Relaxed structures: Pnma BaCO3(001) on 4H SiC(0001)A

2 cells of BaCO3(001) on 8 of SiC(0001)A, with [100] along [11-20]; the film is strained by +0.0% and −2.0% in the plane and +0.9% along its normal. The learned potential PET-MAD placed the film on the substrate, for up to three pairs of terminations. DFT then relaxed up to 6 Å on each side of the interface, with the rest of the substrate held and the rest of the film rigid, and the same atoms of each slab alone.

The interface (20 Ba, 100 C, 60 O and 80 Si atoms), relaxed in r2SCAN+rVV10:
260
Lattice="6.1479 0 0 0 10.6485 0 0 0 60.48" pbc="T T F"
Si 3.072 1.773 6.964
Si 6.146 7.097 6.964
C 1.63 0.942 7.892
C 4.512 0.941 7.89
C 3.071 3.441 7.887
C 1.438 6.265 7.89
C 4.704 6.266 7.892
C 6.145 8.765 7.887
C 6.144 3.549 8.026
C 3.07 8.873 8.026
Si 6.145 -0.001 8.236
Si 3.071 5.324 8.236
Si 1.448 2.712 8.583
Si 4.692 2.71 8.584
Si 6.145 5.225 8.585
Si 1.619 8.034 8.584
Si 4.522 8.036 8.583
Si 3.071 10.549 8.585
C 6.147 -0.001 10.291
C 3.073 5.324 10.291
C 3.073 0.009 10.463
C 1.545 2.656 10.462
C 4.6 2.656 10.462
C 6.147 5.333 10.463
C 1.526 7.98 10.462
C 4.619 7.981 10.462
Si 6.147 1.761 11.028
Si 1.548 4.443 11.029
Si 4.598 4.443 11.029
Si 3.073 7.085 11.028
Si 1.524 9.767 11.029
Si 4.622 9.767 11.029
Si 3.073 1.773 11.062
Si -0.001 7.098 11.062
C 0 1.775 12.931
C 3.074 1.775 12.931
C 1.537 4.437 12.931
C 4.611 4.437 12.931
C 0 7.099 12.931
C 3.074 7.099 12.931
C 1.537 9.761 12.931
C 4.611 9.761 12.931
Si 0 0 13.555
Si 3.074 0 13.555
Si 1.537 2.662 13.555
Si 4.611 2.662 13.555
Si 0 5.324 13.555
Si 3.074 5.324 13.555
Si 1.537 7.986 13.555
Si 4.611 7.986 13.555
C 0 0 15.44
C 3.074 0 15.44
C 1.537 2.662 15.44
C 4.611 2.662 15.44
C 0 5.324 15.44
C 3.074 5.324 15.44
C 1.537 7.986 15.44
C 4.611 7.986 15.44
Si 1.537 0.887 16.071
Si 4.611 0.887 16.071
Si 0 3.549 16.071
Si 3.074 3.549 16.071
Si 1.537 6.212 16.071
Si 4.611 6.212 16.071
Si 0 8.874 16.071
Si 3.074 8.874 16.071
C 1.537 0.887 17.963
C 4.611 0.887 17.963
C 0 3.549 17.963
C 3.074 3.549 17.963
C 1.537 6.212 17.963
C 4.611 6.212 17.963
C 0 8.874 17.963
C 3.074 8.874 17.963
Si 0 0 18.586
Si 3.074 0 18.586
Si 1.537 2.662 18.586
Si 4.611 2.662 18.586
Si 0 5.324 18.586
Si 3.074 5.324 18.586
Si 1.537 7.986 18.586
Si 4.611 7.986 18.586
C 0 0 20.471
C 3.074 0 20.471
C 1.537 2.662 20.471
C 4.611 2.662 20.471
C 0 5.324 20.471
C 3.074 5.324 20.471
C 1.537 7.986 20.471
C 4.611 7.986 20.471
Si 0 1.775 21.102
Si 3.074 1.775 21.102
Si 1.537 4.437 21.102
Si 4.611 4.437 21.102
Si 0 7.099 21.102
Si 3.074 7.099 21.102
Si 1.537 9.761 21.102
Si 4.611 9.761 21.102
C 0 1.775 22.994
C 3.074 1.775 22.994
C 1.537 4.437 22.994
C 4.611 4.437 22.994
C 0 7.099 22.994
C 3.074 7.099 22.994
C 1.537 9.761 22.994
C 4.611 9.761 22.994
Si 0 0 23.617
Si 3.074 0 23.617
Si 1.537 2.662 23.617
Si 4.611 2.662 23.617
Si 0 5.324 23.617
Si 3.074 5.324 23.617
Si 1.537 7.986 23.617
Si 4.611 7.986 23.617
C 0 0 25.503
C 3.074 0 25.503
C 1.537 2.662 25.503
C 4.611 2.662 25.503
C 0 5.324 25.503
C 3.074 5.324 25.503
C 1.537 7.986 25.503
C 4.611 7.986 25.503
Si 1.537 0.889 26.144
Si 4.609 0.884 26.127
Si 3.07 3.547 26.137
Si 0.003 3.553 26.14
Si 1.537 6.207 26.125
Si 4.614 6.213 26.141
Si 3.079 8.877 26.131
Si 6.144 8.873 26.129
C 1.531 0.888 28.018
C 4.609 0.882 28.032
C 3.07 3.54 28.039
C 0.001 3.556 28.045
C 1.548 6.204 28.026
C 4.622 6.214 28.01
C 3.078 8.881 28.025
C 6.147 8.865 28.02
Si 4.614 2.655 28.614
Si 1.544 7.982 28.585
Si 1.528 2.666 28.706
Si 0.022 5.333 28.689
Si 3.08 5.314 28.659
Si 4.609 7.996 28.684
Si 3.081 10.647 28.677
Si 6.131 10.63 28.662
C 3.124 5.354 30.521
C 1.546 7.99 30.519
C 4.601 7.988 30.534
C 6.139 10.646 30.53
C 3.048 0.035 30.576
C 1.513 2.631 30.563
C 4.617 2.656 30.571
C 0.004 5.389 30.588
Si 4.646 4.497 30.785
Si 1.521 9.816 30.752
Si 0.044 1.721 31.025
Si 3.011 1.779 31.008
Si 3.129 7.097 30.973
Si 6.096 7.145 31.011
Ba 1.657 4.499 32.487
Ba 4.505 9.765 32.589
O 3.12 1.958 32.804
O 3.069 6.96 32.794
O 0.102 7.553 32.794
O 0.034 1.343 32.864
O 5.551 3.319 33.689
C 5.814 2.116 33.872
C 5.781 7.047 33.922
O 5.565 5.827 34.035
C 2.699 7.23 34.016
C 2.83 1.758 34.053
O 2.718 8.422 34.45
O 2.951 0.603 34.57
O 2.492 2.762 34.771
O 2.395 6.255 34.79
O 5.59 7.881 34.887
O 5.78 1.576 35.049
Ba 0.885 9.933 35.577
Ba 0.725 4.413 35.753
Ba 3.84 1.86 37.021
Ba 3.83 7.24 36.952
O 4.737 4.577 37.239
O 4.796 9.908 37.236
O 1.562 0.349 38.001
O 1.944 3.482 38.021
O 1.562 5.673 38.001
O 1.944 8.806 38.021
C 4.827 4.581 38.525
C 4.827 9.905 38.525
C 1.751 4.58 38.664
C 1.751 9.904 38.664
O 4.64 0.351 39.188
O 5.017 3.483 39.168
O 4.64 5.675 39.188
O 5.017 8.807 39.168
O 1.708 4.582 39.958
O 1.708 9.906 39.958
Ba 0.741 1.904 40.102
Ba 0.741 7.228 40.102
Ba 3.866 4.58 41.587
Ba 3.866 9.905 41.587
O 2.9 1.897 41.731
O 2.9 7.221 41.731
O 6.124 0.808 42.499
O 5.733 2.999 42.522
O 6.124 6.133 42.499
O 5.733 8.323 42.522
C 2.855 1.901 43.025
C 2.855 7.226 43.025
C 5.928 1.901 43.164
C 5.928 7.225 43.164
O 3.044 0.808 43.69
O 2.666 3.001 43.665
O 3.044 6.133 43.69
O 2.666 8.326 43.665
O 5.974 1.897 44.457
O 5.974 7.222 44.457
Ba 0.794 4.578 44.602
Ba 0.794 9.902 44.602
Ba 3.817 1.902 46.087
Ba 3.817 7.226 46.087
O 4.783 4.583 46.23
O 4.783 9.907 46.23
O 1.562 0.349 47.001
O 1.944 3.482 47.021
O 1.562 5.673 47.001
O 1.944 8.806 47.021
C 4.827 4.581 47.525
C 4.827 9.905 47.525
C 1.751 4.58 47.664
C 1.751 9.904 47.664
O 4.64 0.351 48.188
O 5.017 3.483 48.168
O 4.64 5.675 48.188
O 5.017 8.807 48.168
O 1.699 4.58 48.951
O 1.699 9.904 48.951
Ba 0.748 1.89 49.115
Ba 0.748 7.215 49.115
Ba 3.878 4.545 50.574
Ba 3.878 9.87 50.574
O 2.94 1.889 50.725
O 2.94 7.213 50.725
O 5.93 0.774 51.55
O 5.93 6.098 51.55
O 5.919 3.002 51.558
O 5.919 8.326 51.558
C 2.849 1.883 52.023
C 2.849 7.208 52.023
C 5.971 1.886 52.218
C 5.971 7.21 52.218
O 2.821 0.757 52.639
O 2.808 3.003 52.648
O 2.821 6.081 52.639
O 2.808 8.327 52.648
Ba 0.875 4.549 53.407
Ba 0.875 9.873 53.407
O 6.128 1.883 53.482
O 6.128 7.207 53.482

The strained slab of Pnma BaCO3(001) alone (20 Ba, 20 C and 60 O atoms), relaxed in r2SCAN+rVV10:
100
Lattice="6.1479 0 0 0 10.6485 0 0 0 34.56" pbc="T T F"
O 3.064 1.868 6.902
O 3.064 7.192 6.902
Ba 3.965 4.535 6.966
Ba 3.965 9.859 6.966
O 5.917 0.745 7.731
O 5.912 2.994 7.72
O 5.917 6.069 7.731
O 5.912 8.318 7.72
C 2.923 1.872 8.169
C 2.923 7.196 8.169
C 5.947 1.873 8.345
C 5.947 7.197 8.345
O 2.884 0.758 8.837
O 2.881 2.99 8.829
O 2.884 6.082 8.837
O 2.881 8.314 8.829
O 6.03 1.879 9.645
O 6.03 7.204 9.645
Ba 0.826 4.533 9.794
Ba 0.826 9.857 9.794
Ba 3.849 1.883 11.261
Ba 3.849 7.207 11.261
O 4.797 4.572 11.422
O 4.797 9.896 11.422
O 1.585 0.342 12.187
O 1.967 3.475 12.207
O 1.585 5.666 12.187
O 1.967 8.799 12.207
C 4.85 4.573 12.71
C 4.85 9.897 12.71
C 1.774 4.572 12.85
C 1.774 9.897 12.85
O 4.663 0.343 13.373
O 5.04 3.475 13.353
O 4.663 5.668 13.373
O 5.04 8.8 13.353
O 1.731 4.574 14.144
O 1.731 9.899 14.144
Ba 0.764 1.897 14.287
Ba 0.764 7.221 14.287
Ba 3.889 4.573 15.773
Ba 3.889 9.897 15.773
O 2.922 1.89 15.916
O 2.922 7.214 15.916
O 6.147 0.801 16.685
O 5.756 2.991 16.708
O 6.147 6.125 16.685
O 5.756 8.316 16.708
C 2.878 1.894 17.21
C 2.878 7.218 17.21
C 5.951 1.893 17.349
C 5.951 7.217 17.349
O 3.067 0.801 17.876
O 2.688 2.994 17.85
O 3.067 6.125 17.876
O 2.688 8.318 17.85
O 5.996 1.89 18.643
O 5.996 7.214 18.643
Ba 0.816 4.57 18.788
Ba 0.816 9.895 18.788
Ba 3.839 1.894 20.273
Ba 3.839 7.219 20.273
O 4.805 4.575 20.416
O 4.805 9.9 20.416
O 1.585 0.342 21.187
O 1.967 3.475 21.207
O 1.585 5.666 21.187
O 1.967 8.799 21.207
C 4.85 4.573 21.71
C 4.85 9.897 21.71
C 1.774 4.572 21.85
C 1.774 9.897 21.85
O 4.663 0.343 22.373
O 5.04 3.475 22.353
O 4.663 5.668 22.373
O 5.04 8.8 22.353
O 1.721 4.572 23.137
O 1.721 9.897 23.137
Ba 0.77 1.883 23.301
Ba 0.77 7.207 23.301
Ba 3.901 4.538 24.76
Ba 3.901 9.862 24.76
O 2.963 1.881 24.91
O 2.963 7.205 24.91
O 5.953 0.767 25.735
O 5.942 2.994 25.744
O 5.953 6.091 25.735
O 5.942 8.318 25.744
C 2.872 1.876 26.209
C 2.872 7.2 26.209
C 5.993 1.878 26.404
C 5.993 7.203 26.404
O 2.843 0.75 26.824
O 2.83 2.995 26.834
O 2.843 6.074 26.824
O 2.83 8.32 26.834
Ba 0.898 4.541 27.593
Ba 0.898 9.866 27.593
O 0.002 1.875 27.667
O 0.002 7.199 27.667

The interface (20 Ba, 100 C, 60 O and 80 Si atoms), relaxed in r2SCAN+rVV10:
260
Lattice="6.1479 0 0 0 10.6485 0 0 0 60.48" pbc="T T F"
C 1.532 0.915 6.61
C 0.015 3.538 6.62
C 3.045 3.537 6.615
C 4.606 6.239 6.61
C 3.089 8.862 6.62
C 6.119 8.861 6.615
Si 1.531 2.664 7.04
Si 4.605 7.988 7.04
Si 4.603 2.845 7.115
Si 3.245 5.225 7.124
Si 5.977 5.233 7.117
Si 1.529 8.169 7.115
Si 0.171 10.549 7.124
Si 2.903 10.557 7.117
C 3.09 0.01 9.025
C 6.129 0.01 9.026
C 4.609 2.639 9.026
C 1.536 2.662 9.031
C 0.016 5.335 9.025
C 3.055 5.334 9.026
C 1.535 7.963 9.026
C 4.61 7.986 9.031
Si 0.011 1.781 9.632
Si 3.061 1.78 9.633
Si 1.536 4.423 9.632
Si 4.611 4.435 9.634
Si 3.085 7.105 9.632
Si 6.134 7.105 9.633
Si 4.61 9.747 9.632
Si 1.537 9.759 9.634
C 0 1.775 11.528
C 3.074 1.775 11.528
C 1.537 4.437 11.528
C 4.611 4.437 11.528
C 0 7.099 11.528
C 3.074 7.099 11.528
C 1.537 9.761 11.528
C 4.611 9.761 11.528
Si 0 0 12.151
Si 3.074 0 12.151
Si 1.537 2.662 12.151
Si 4.611 2.662 12.151
Si 0 5.324 12.151
Si 3.074 5.324 12.151
Si 1.537 7.986 12.151
Si 4.611 7.986 12.151
C 0 0 14.037
C 3.074 0 14.037
C 1.537 2.662 14.037
C 4.611 2.662 14.037
C 0 5.324 14.037
C 3.074 5.324 14.037
C 1.537 7.986 14.037
C 4.611 7.986 14.037
Si 1.537 0.887 14.668
Si 4.611 0.887 14.668
Si 0 3.549 14.668
Si 3.074 3.549 14.668
Si 1.537 6.212 14.668
Si 4.611 6.212 14.668
Si 0 8.874 14.668
Si 3.074 8.874 14.668
C 1.537 0.887 16.56
C 4.611 0.887 16.56
C 0 3.549 16.56
C 3.074 3.549 16.56
C 1.537 6.212 16.56
C 4.611 6.212 16.56
C 0 8.874 16.56
C 3.074 8.874 16.56
Si 0 0 17.183
Si 3.074 0 17.183
Si 1.537 2.662 17.183
Si 4.611 2.662 17.183
Si 0 5.324 17.183
Si 3.074 5.324 17.183
Si 1.537 7.986 17.183
Si 4.611 7.986 17.183
C 0 0 19.068
C 3.074 0 19.068
C 1.537 2.662 19.068
C 4.611 2.662 19.068
C 0 5.324 19.068
C 3.074 5.324 19.068
C 1.537 7.986 19.068
C 4.611 7.986 19.068
Si 0 1.775 19.699
Si 3.074 1.775 19.699
Si 1.537 4.437 19.699
Si 4.611 4.437 19.699
Si 0 7.099 19.699
Si 3.074 7.099 19.699
Si 1.537 9.761 19.699
Si 4.611 9.761 19.699
C 0 1.775 21.591
C 3.074 1.775 21.591
C 1.537 4.437 21.591
C 4.611 4.437 21.591
C 0 7.099 21.591
C 3.074 7.099 21.591
C 1.537 9.761 21.591
C 4.611 9.761 21.591
Si 0 0 22.214
Si 3.074 0 22.214
Si 1.537 2.662 22.214
Si 4.611 2.662 22.214
Si 0 5.324 22.214
Si 3.074 5.324 22.214
Si 1.537 7.986 22.214
Si 4.611 7.986 22.214
C 0 0 24.1
C 3.074 0 24.1
C 1.537 2.662 24.1
C 4.611 2.662 24.1
C 0 5.324 24.1
C 3.074 5.324 24.1
C 1.537 7.986 24.1
C 4.611 7.986 24.1
Si 1.537 0.887 24.73
Si 4.611 0.887 24.73
Si 0 3.549 24.73
Si 3.074 3.549 24.73
Si 1.537 6.212 24.73
Si 4.611 6.212 24.73
Si 0 8.874 24.73
Si 3.074 8.874 24.73
C 4.614 0.86 26.605
C 0.018 3.549 26.625
C 3.057 3.548 26.624
C 4.614 6.185 26.605
C 0.018 8.874 26.625
C 3.057 8.873 26.624
C 1.539 0.881 26.664
C 1.539 6.206 26.664
Si 4.612 2.648 27.113
Si 4.612 7.973 27.113
Si 1.537 2.655 27.303
Si 0.002 5.314 27.288
Si 3.079 5.314 27.283
Si 1.537 7.98 27.303
Si 0.002 10.639 27.289
Si 3.079 10.638 27.283
C 4.611 2.641 28.899
C 4.611 7.965 28.899
C 3.097 5.3 29.22
C 6.137 5.301 29.232
C 3.097 10.624 29.22
C 6.137 10.625 29.233
C 1.535 2.657 29.256
C 1.535 7.981 29.256
Si 3.126 1.774 29.72
Si 6.094 1.777 29.74
Si 4.619 4.355 29.674
Si 3.127 7.098 29.72
Si 6.094 7.101 29.74
Si 4.619 9.679 29.674
Si 1.541 4.453 30.092
Si 1.541 9.777 30.092
C 4.61 2.646 30.572
C 4.61 7.97 30.572
O 2.093 1.236 33.108
O 2.093 6.56 33.108
Ba 2.982 3.882 33.196
Ba 2.982 9.206 33.196
O 5 0.088 33.825
O 5 5.413 33.825
O 4.997 2.332 33.877
O 4.997 7.657 33.876
C 1.941 1.223 34.376
C 1.941 6.548 34.375
C 5.003 1.197 34.471
C 5.003 6.521 34.471
O 1.887 0.104 35.031
O 1.887 5.429 35.031
O 1.904 2.329 35.054
O 1.904 7.654 35.054
O 5.03 1.169 35.775
O 5.03 6.493 35.776
Ba 5.993 3.859 35.958
Ba 5.992 9.184 35.958
Ba 2.88 1.177 37.438
Ba 2.88 6.502 37.438
O 3.825 3.813 37.594
O 3.825 9.137 37.594
O 0.61 2.719 38.358
O 0.992 4.91 38.378
O 0.61 8.043 38.358
O 0.992 10.235 38.378
C 3.875 3.812 38.882
C 3.875 9.136 38.882
C 0.799 3.812 39.021
C 0.799 9.137 39.021
O 3.688 2.717 39.545
O 4.065 4.91 39.525
O 3.688 8.042 39.545
O 4.065 10.234 39.525
O 0.756 3.81 40.315
O 0.756 9.135 40.315
Ba 5.937 1.164 40.459
Ba 5.937 6.488 40.459
Ba 2.914 3.812 41.944
Ba 2.914 9.136 41.944
O 1.948 1.171 42.088
O 1.948 6.495 42.088
O 4.781 0.07 42.879
O 5.172 2.26 42.856
O 4.781 5.394 42.879
O 5.172 7.584 42.856
C 1.903 1.167 43.382
C 1.903 6.491 43.382
C 4.976 1.168 43.521
C 4.976 6.492 43.521
O 1.713 0.067 44.022
O 2.092 2.26 44.047
O 1.713 5.391 44.022
O 2.092 7.584 44.047
O 5.021 1.171 44.814
O 5.021 6.495 44.814
Ba 5.989 3.815 44.959
Ba 5.989 9.139 44.959
Ba 2.865 1.166 46.444
Ba 2.865 6.491 46.444
O 3.83 3.809 46.587
O 3.83 9.134 46.587
O 0.61 2.719 47.358
O 0.992 4.91 47.378
O 0.61 8.043 47.358
O 0.992 10.235 47.378
C 3.875 3.812 47.882
C 3.875 9.136 47.882
C 0.799 3.812 48.021
C 0.799 9.137 48.021
O 3.688 2.717 48.545
O 4.065 4.91 48.525
O 3.688 8.042 48.545
O 4.065 10.234 48.525
O 0.746 3.812 49.308
O 0.746 9.137 49.308
Ba 5.943 1.178 49.472
Ba 5.943 6.502 49.472
Ba 2.926 3.847 50.931
Ba 2.926 9.171 50.931
O 1.988 1.18 51.082
O 1.988 6.504 51.082
O 4.967 0.067 51.915
O 4.978 2.294 51.907
O 4.967 5.391 51.915
O 4.978 7.618 51.907
C 1.897 1.185 52.38
C 1.897 6.509 52.38
C 5.018 1.182 52.575
C 5.018 6.506 52.575
O 1.856 0.065 53.005
O 1.869 2.311 52.996
O 1.856 5.389 53.005
O 1.869 7.635 52.996
O 5.175 1.186 53.839
Ba 6.071 3.844 53.764
O 5.175 6.51 53.839
Ba 6.071 9.168 53.764
